Relaxed structures from a DFT study of Te on Si's site at the 90° Shockley partial in Si (Fd-3m)

They can include metastable forms and reference structures, such as a clean host or a free molecule. Learned potentials proposed many of the starting structures, and made any amorphous part.

The defect in the dipole's cell (Si575Te), relaxed in r2SCAN:
576
Lattice="18.8602 -18.9094 0.0129 21.0645 18.9094 -0.0214 0 0 15.3992" pbc="T T T"
Si 19.636 -16.15 0.019
Si 21.823 -15.346 0.018
Si 15.056 -13.008 0.007
Si 21.733 -12.989 0.012
Si 17.28 -12.208 0.012
Si 23.918 -12.161 0.012
Si 10.542 -9.857 0.007
Si 17.256 -9.842 0.009
Si 23.897 -9.82 0.009
Si 19.484 -9.054 0.01
Si 19.521 -6.693 0.011
Si 26.131 -6.702 0.004
Si 8.258 -5.875 0.005
Si 15.071 -5.898 0.003
Si 21.751 -5.902 0.009
Si 28.344 -5.942 0.027
Si 34.854 -3.702 0.019
Si 28.397 -3.6 0.039
Si 15.171 -3.531 0.003
Si 21.861 -3.543 0.01
Si 17.446 -2.759 0.005
Si 24.097 -2.75 0.003
Si 3.681 -2.749 0.018
Si 17.743 -0.41 0.013
Si 1.081 0.397 0.033
Si 19.982 0.394 -0.005
Si 34.005 2.64 0.028
Si 20.252 2.744 0.005
Si 7.335 2.793 0.001
Si 13.74 2.892 0.018
Si 22.497 3.548 0.004
Si 36.21 3.533 0.003
Si 15.95 3.6 0.008
Si 16.013 5.934 0.012
Si 22.609 5.906 0.002
Si 29.333 5.912 0.021
Si 31.603 6.648 -0.001
Si 18.225 6.7 0.005
Si 24.849 6.693 0.003
Si 18.251 9.044 0.009
Si 11.643 9.056 -0.004
Si 24.885 9.059 -0.001
Si 13.852 9.81 0.031
Si 20.455 9.845 -0.001
Si 27.115 9.855 0.007
Si 20.425 12.199 0
Si 27.097 12.225 -0.004
Si 16.042 12.888 0.01
Si 22.631 12.998 -0.006
Si 22.54 15.356 -0.005
Si 18.129 16.112 0.003
Si 3.347 -0.392 0.081
Si 7.629 0.432 0.07
Si 13.836 12.139 0.068
Si 30.62 -2.919 0.189
Si 29.181 3.564 0.206
Si 13.35 0.61 0.264
Si 31.19 -0.71 0.734
Si 11.135 0.617 1.254
Si 33.382 -0.662 1.707
Si 11.722 -3.422 1.803
Si 10.573 2.867 1.76
Si 16.319 -16.156 1.943
Si 18.517 -15.345 1.943
Si 18.415 -12.989 1.935
Si 25.02 -12.957 1.923
Si 13.894 -12.255 1.932
Si 20.623 -12.197 1.935
Si 13.89 -9.862 1.924
Si 20.595 -9.842 1.932
Si 27.185 -9.821 1.91
Si 16.13 -9.063 1.936
Si 29.404 -9.102 1.932
Si 9.425 -9.033 1.937
Si 22.804 -9.042 1.934
Si 29.406 -6.783 1.94
Si 16.168 -6.687 1.939
Si 22.838 -6.692 1.933
Si 9.434 -6.629 1.924
Si 18.416 -5.909 1.937
Si 25.054 -5.91 1.928
Si 11.687 -5.821 1.865
Si 25.149 -3.558 1.93
Si 4.833 -3.522 1.947
Si 18.524 -3.546 1.94
Si 33.774 -2.952 1.946
Si 20.776 -2.754 1.931
Si 14.061 -2.702 1.907
Si 21.051 -0.404 1.915
Si 27.623 -0.434 1.892
Si 23.321 0.39 1.868
Si 37.727 0.396 1.934
Si 23.596 2.743 1.922
Si 4.071 2.766 1.933
Si 16.963 2.75 1.937
Si 32.731 3.384 1.926
Si 19.188 3.54 1.934
Si 25.878 3.507 1.931
Si 6.222 3.611 1.905
Si 12.707 3.727 1.922
Si 32.721 5.798 1.916
Si 19.294 5.894 1.931
Si 25.972 5.884 1.918
Si 12.731 6.033 1.934
Si 14.947 6.73 1.939
Si 21.516 6.697 1.928
Si 8.338 6.767 1.863
Si 21.553 9.057 1.927
Si 28.251 9.066 1.935
Si 17.159 9.822 1.94
Si 23.775 9.854 1.924
Si 17.132 12.157 1.947
Si 23.754 12.218 1.923
Si 19.315 12.977 1.93
Si 25.975 13.023 1.922
Si 19.227 15.326 1.928
Si 21.405 16.142 1.922
Si 21.094 18.501 1.936
Si 31.608 -6.049 2.04
Si 27.368 -2.79 1.961
Si 7.058 -2.699 1.954
Si 14.532 -0.375 2.01
Si 4.479 0.421 1.999
Si 16.751 0.396 1.962
Si 30.388 2.635 2.022
Si 28.224 6.673 1.965
Si 14.955 9.055 1.954
Si 31.597 -3.733 2.118
Si 6.791 -0.333 2.106
Si 29.826 0.317 2.317
Si 11.235 -0.341 3.462
Si 34.267 0.32 3.704
Si 9.464 3.685 3.695
Si 26.089 -9.068 3.842
Si 12.773 -9.031 3.841
Si 12.793 -6.63 3.82
Si 10.661 -2.646 3.751
Si 24.303 -0.405 3.826
Si 36.578 -0.427 3.8
Si 26.522 0.368 3.781
Si 33.982 2.69 3.828
Si 13.679 2.779 3.827
Si 22.509 3.542 3.848
Si 36.204 3.526 3.835
Si 22.621 5.905 3.847
Si 9.446 6.009 3.765
Si 31.602 6.634 3.846
Si 24.865 6.695 3.843
Si 24.905 9.071 3.842
Si 27.141 12.274 3.843
Si 22.619 12.99 3.845
Si 22.525 15.346 3.844
Si 18.117 16.134 3.848
Si 19.641 -16.143 3.87
Si 21.827 -15.338 3.87
Si 15.059 -13.015 3.854
Si 21.729 -12.989 3.861
Si 17.282 -12.215 3.859
Si 23.922 -12.192 3.857
Si 10.543 -9.868 3.854
Si 17.26 -9.85 3.856
Si 23.889 -9.849 3.856
Si 19.486 -9.061 3.857
Si 19.523 -6.701 3.856
Si 26.098 -6.74 3.854
Si 28.314 -6.04 3.86
Si 15.056 -5.871 3.861
Si 21.749 -5.906 3.857
Si 8.322 -5.795 3.858
Si 28.341 -3.731 3.871
Si 21.856 -3.551 3.853
Si 34.833 -3.639 3.9
Si 15.131 -3.494 3.868
Si 8.312 -3.381 3.851
Si 3.655 -2.751 3.861
Si 24.084 -2.759 3.851
Si 17.426 -2.747 3.867
Si 3.338 -0.394 3.872
Si 17.727 -0.398 3.923
Si 1.108 0.41 3.853
Si 13.432 0.422 3.901
Si 20 0.39 3.874
Si 20.264 2.742 3.856
Si 26.976 2.7 3.87
Si 7.29 2.897 3.857
Si 15.895 3.547 3.856
Si 29.348 5.828 3.896
Si 15.989 5.897 3.862
Si 18.206 6.674 3.856
Si 11.64 6.77 3.856
Si 18.24 9.021 3.858
Si 11.638 9.088 3.865
Si 13.86 9.799 3.891
Si 20.443 9.835 3.852
Si 27.139 9.886 3.851
Si 13.85 12.117 3.931
Si 20.417 12.189 3.853
Si 16.029 12.931 3.876
Si 30.479 -2.877 4.035
Si 29.313 3.423 3.961
Si 7.703 0.608 4.121
Si 29.918 -0.621 4.539
Si 9.906 0.61 5.122
Si 27.704 -0.61 5.533
Si 10.441 2.853 5.628
Si 11.712 -3.432 5.736
Si 33.42 -0.441 5.736
Si 37.703 0.392 5.714
Si 8.354 6.75 5.716
Si 21.107 18.511 5.748
Si 16.292 -16.159 5.789
Si 18.5 -15.355 5.794
Si 18.408 -12.997 5.788
Si 25.019 -12.94 5.797
Si 13.935 -12.207 5.778
Si 20.617 -12.206 5.788
Si 20.586 -9.851 5.786
Si 13.912 -9.83 5.765
Si 27.194 -9.826 5.763
Si 22.795 -9.058 5.781
Si 29.4 -9.065 5.799
Si 9.426 -9.041 5.78
Si 16.148 -9.048 5.779
Si 16.182 -6.681 5.776
Si 22.821 -6.712 5.784
Si 29.401 -6.742 5.81
Si 9.433 -6.639 5.778
Si 18.428 -5.907 5.781
Si 25.032 -5.941 5.779
Si 11.682 -5.829 5.758
Si 25.098 -3.605 5.783
Si 4.817 -3.527 5.773
Si 18.539 -3.548 5.78
Si 27.308 -2.894 5.776
Si 20.79 -2.754 5.781
Si 33.713 -2.806 5.794
Si 7.03 -2.698 5.767
Si 14.021 -2.697 5.816
Si 21.074 -0.405 5.793
Si 4.321 0.415 5.823
Si 16.591 0.401 5.846
Si 23.314 0.401 5.777
Si 16.944 2.742 5.783
Si 4.074 2.778 5.783
Si 23.593 2.753 5.777
Si 19.176 3.529 5.772
Si 25.865 3.531 5.773
Si 32.85 3.504 5.781
Si 6.232 3.635 5.801
Si 12.654 3.58 5.755
Si 12.7 5.925 5.765
Si 19.292 5.885 5.776
Si 25.967 5.9 5.772
Si 32.778 5.879 5.767
Si 14.914 6.683 5.79
Si 21.513 6.69 5.769
Si 28.222 6.678 5.79
Si 14.94 9.02 5.809
Si 21.552 9.049 5.771
Si 28.251 9.066 5.772
Si 17.147 9.8 5.782
Si 23.772 9.846 5.764
Si 17.129 12.14 5.782
Si 23.75 12.21 5.764
Si 19.309 12.981 5.776
Si 25.962 13.026 5.756
Si 19.223 15.339 5.773
Si 21.407 16.148 5.769
Si 31.606 -6.003 5.856
Si 31.583 -3.677 5.916
Si 6.529 -0.366 5.883
Si 14.268 -0.337 5.947
Si 30.626 2.679 5.872
Si 31.234 0.372 6.19
Si 9.815 -0.369 7.307
Si 10.412 -2.675 7.593
Si 24.468 -0.409 7.648
Si 26.795 0.334 7.556
Si 34.52 0.365 7.621
Si 9.461 3.677 7.588
Si 9.438 6 7.643
Si 19.635 -16.147 7.719
Si 21.823 -15.344 7.72
Si 15.065 -12.998 7.71
Si 21.734 -12.987 7.713
Si 17.287 -12.202 7.714
Si 23.919 -12.158 7.713
Si 10.545 -9.857 7.707
Si 17.26 -9.836 7.71
Si 23.899 -9.816 7.71
Si 19.487 -9.052 7.711
Si 12.782 -9.049 7.691
Si 26.107 -9.035 7.689
Si 12.815 -6.663 7.67
Si 19.523 -6.691 7.711
Si 26.132 -6.694 7.705
Si 8.258 -5.87 7.699
Si 15.072 -5.896 7.703
Si 21.752 -5.901 7.71
Si 28.346 -5.928 7.731
Si 28.393 -3.581 7.742
Si 34.817 -3.648 7.692
Si 8.188 -3.499 7.693
Si 15.172 -3.53 7.703
Si 21.862 -3.542 7.712
Si 17.448 -2.759 7.705
Si 24.099 -2.751 7.707
Si 3.682 -2.745 7.716
Si 17.744 -0.411 7.714
Si 36.73 -0.416 7.67
Si 1.085 0.401 7.732
Si 19.984 0.392 7.697
Si 20.244 2.742 7.698
Si 27.013 2.7 7.661
Si 34.002 2.701 7.716
Si 7.336 2.795 7.701
Si 13.74 2.891 7.717
Si 29.317 3.446 7.719
Si 22.483 3.549 7.688
Si 36.214 3.545 7.706
Si 15.949 3.596 7.708
Si 29.35 5.849 7.703
Si 16.014 5.929 7.712
Si 22.607 5.907 7.695
Si 31.602 6.65 7.687
Si 11.643 6.739 7.685
Si 18.226 6.695 7.701
Si 24.846 6.696 7.69
Si 18.253 9.037 7.703
Si 11.643 9.061 7.695
Si 24.884 9.063 7.69
Si 13.85 9.817 7.73
Si 20.455 9.845 7.697
Si 27.106 9.883 7.674
Si 20.427 12.2 7.696
Si 27.092 12.245 7.677
Si 16.027 12.926 7.694
Si 22.632 13 7.692
Si 22.542 15.358 7.691
Si 18.109 16.128 7.695
Si 3.35 -0.389 7.781
Si 7.631 0.433 7.771
Si 13.831 12.15 7.766
Si 30.605 -2.842 7.879
Si 13.35 0.609 7.963
Si 31.144 -0.592 8.393
Si 11.135 0.617 8.954
Si 33.354 -0.63 9.377
Si 11.724 -3.418 9.502
Si 10.574 2.867 9.459
Si 16.317 -16.154 9.641
Si 18.517 -15.345 9.646
Si 18.416 -12.989 9.638
Si 25.021 -12.956 9.623
Si 13.892 -12.251 9.632
Si 20.624 -12.196 9.637
Si 13.89 -9.858 9.624
Si 20.596 -9.84 9.633
Si 27.187 -9.817 9.61
Si 16.131 -9.061 9.637
Si 29.405 -9.096 9.631
Si 9.422 -9.019 9.625
Si 22.805 -9.04 9.636
Si 29.404 -6.775 9.641
Si 16.169 -6.685 9.639
Si 22.84 -6.689 9.635
Si 9.434 -6.62 9.62
Si 18.417 -5.908 9.637
Si 25.056 -5.905 9.632
Si 11.688 -5.815 9.563
Si 25.154 -3.552 9.636
Si 4.834 -3.522 9.644
Si 18.525 -3.544 9.641
Si 33.761 -2.922 9.638
Si 20.778 -2.753 9.633
Si 14.062 -2.7 9.607
Si 21.057 -0.402 9.616
Si 27.645 -0.423 9.606
Si 23.329 0.394 9.568
Si 37.718 0.396 9.618
Si 16.964 2.749 9.637
Si 23.583 2.749 9.597
Si 4.072 2.765 9.634
Si 32.714 3.396 9.631
Si 19.189 3.539 9.631
Si 25.856 3.518 9.574
Si 6.223 3.612 9.605
Si 12.708 3.727 9.622
Si 32.717 5.81 9.611
Si 19.295 5.893 9.628
Si 25.97 5.897 9.601
Si 12.732 6.033 9.632
Si 14.948 6.73 9.636
Si 21.516 6.698 9.623
Si 28.204 6.741 9.584
Si 8.339 6.77 9.563
Si 14.955 9.056 9.648
Si 21.554 9.057 9.623
Si 28.238 9.113 9.586
Si 17.16 9.822 9.624
Si 23.776 9.855 9.617
Si 17.132 12.159 9.619
Si 23.755 12.219 9.619
Si 19.315 12.979 9.622
Si 25.975 13.025 9.616
Si 19.223 15.33 9.614
Si 21.403 16.142 9.614
Si 21.088 18.501 9.626
Si 31.599 -6.018 9.729
Si 27.373 -2.78 9.673
Si 7.059 -2.699 9.652
Si 14.533 -0.374 9.709
Si 4.48 0.42 9.701
Si 16.751 0.396 9.662
Si 30.349 2.68 9.706
Si 31.583 -3.694 9.803
Si 6.792 -0.333 9.805
Si 29.835 0.359 10.081
Si 11.234 -0.34 11.162
Si 34.266 0.284 11.4
Si 9.465 3.684 11.394
Si 29.086 3.709 11.388
Si 10.54 -9.848 11.548
Si 26.091 -9.066 11.542
Si 12.771 -9.023 11.538
Si 12.793 -6.624 11.519
Si 10.661 -2.645 11.451
Si 24.32 -0.392 11.53
Si 36.581 -0.435 11.485
Si 1.103 0.406 11.548
Si 26.547 0.387 11.489
Si 26.896 2.745 11.528
Si 33.981 2.654 11.506
Si 13.682 2.78 11.528
Si 22.51 3.545 11.537
Si 36.202 3.519 11.54
Si 22.621 5.908 11.543
Si 9.447 6.007 11.464
Si 29.294 6.01 11.523
Si 24.863 6.701 11.531
Si 31.591 6.662 11.526
Si 24.904 9.075 11.537
Si 20.445 9.834 11.549
Si 27.138 9.889 11.536
Si 20.417 12.189 11.548
Si 27.141 12.274 11.538
Si 22.621 12.988 11.543
Si 22.523 15.344 11.54
Si 18.124 16.127 11.539
Si 19.642 -16.146 11.57
Si 21.827 -15.339 11.57
Si 15.051 -13.021 11.553
Si 21.73 -12.989 11.562
Si 17.277 -12.219 11.56
Si 23.923 -12.191 11.558
Si 17.257 -9.852 11.557
Si 23.891 -9.848 11.557
Si 19.484 -9.062 11.558
Si 19.524 -6.701 11.557
Si 26.101 -6.737 11.556
Si 28.317 -6.034 11.565
Si 15.056 -5.869 11.561
Si 21.751 -5.903 11.558
Si 8.321 -5.794 11.557
Si 28.355 -3.725 11.578
Si 34.854 -3.675 11.562
Si 15.132 -3.492 11.568
Si 21.861 -3.547 11.555
Si 8.312 -3.38 11.55
Si 3.656 -2.758 11.561
Si 17.427 -2.745 11.567
Si 24.09 -2.75 11.554
Si 3.335 -0.4 11.57
Si 17.728 -0.396 11.622
Si 13.432 0.424 11.601
Si 20 0.393 11.573
Si 20.265 2.744 11.553
Si 7.291 2.895 11.556
Si 15.899 3.548 11.557
Si 15.991 5.899 11.56
Si 18.207 6.678 11.552
Si 11.64 6.769 11.553
Si 18.241 9.025 11.55
Si 11.638 9.087 11.562
Si 13.858 9.804 11.581
Si 13.847 12.124 11.616
Si 16.037 12.906 11.551
Si 30.494 -2.87 11.746
Si 7.703 0.606 11.822
Si 30 -0.616 12.297
Si 9.906 0.609 12.822
Si 27.75 -0.583 13.241
Si 10.441 2.852 13.327
Si 11.712 -3.431 13.436
Si 33.561 -0.593 13.444
Si 37.698 0.38 13.413
Si 8.354 6.748 13.415
Si 21.105 18.507 13.445
Si 16.293 -16.169 13.49
Si 18.5 -15.36 13.493
Si 18.406 -13.001 13.487
Si 25.019 -12.943 13.496
Si 13.916 -12.223 13.475
Si 20.616 -12.207 13.487
Si 20.587 -9.851 13.485
Si 13.9 -9.839 13.463
Si 27.194 -9.829 13.462
Si 16.14 -9.056 13.478
Si 22.796 -9.056 13.48
Si 29.401 -9.07 13.498
Si 9.422 -9.036 13.48
Si 16.178 -6.686 13.475
Si 22.825 -6.708 13.483
Si 29.407 -6.749 13.508
Si 9.432 -6.636 13.479
Si 18.425 -5.91 13.48
Si 25.038 -5.933 13.479
Si 11.681 -5.827 13.458
Si 18.536 -3.551 13.479
Si 25.113 -3.594 13.483
Si 4.817 -3.54 13.477
Si 27.326 -2.874 13.479
Si 33.791 -2.92 13.496
Si 20.788 -2.753 13.48
Si 7.028 -2.702 13.467
Si 14.021 -2.696 13.516
Si 21.071 -0.404 13.49
Si 4.318 0.412 13.522
Si 16.591 0.403 13.545
Si 23.31 0.406 13.472
Si 16.95 2.745 13.484
Te 30.422 2.654 13.476
Si 4.075 2.775 13.482
Si 23.582 2.758 13.476
Si 19.184 3.534 13.475
Si 32.946 3.489 13.482
Si 6.231 3.632 13.5
Si 12.655 3.581 13.455
Si 25.845 3.553 13.47
Si 12.7 5.925 13.464
Si 19.293 5.891 13.476
Si 25.955 5.918 13.471
Si 32.741 5.872 13.457
Si 14.914 6.687 13.486
Si 21.517 6.689 13.47
Si 28.201 6.713 13.489
Si 14.938 9.024 13.503
Si 21.553 9.049 13.472
Si 28.241 9.089 13.476
Si 17.149 9.797 13.478
Si 23.776 9.842 13.467
Si 17.131 12.134 13.476
Si 23.749 12.206 13.465
Si 19.311 12.976 13.473
Si 25.967 13.008 13.464
Si 19.227 15.332 13.47
Si 21.409 16.144 13.467
Si 31.615 -6.017 13.553
Si 31.617 -3.696 13.612
Si 6.526 -0.369 13.582
Si 14.268 -0.335 13.647
Si 31.461 0.142 13.974
Si 9.814 -0.371 15.008
Si 26.786 0.333 15.249
Si 10.411 -2.677 15.293
Si 24.458 -0.406 15.343
Si 34.552 0.313 15.339
Si 9.46 3.676 15.287
Si 9.438 5.998 15.342
Si 12.78 -9.051 15.392
Si 26.105 -9.041 15.387
Si 12.813 -6.665 15.369
Si 8.186 -3.502 15.395
Si 36.759 -0.432 15.388
Si 26.952 2.705 15.374
Si 11.643 6.735 15.385
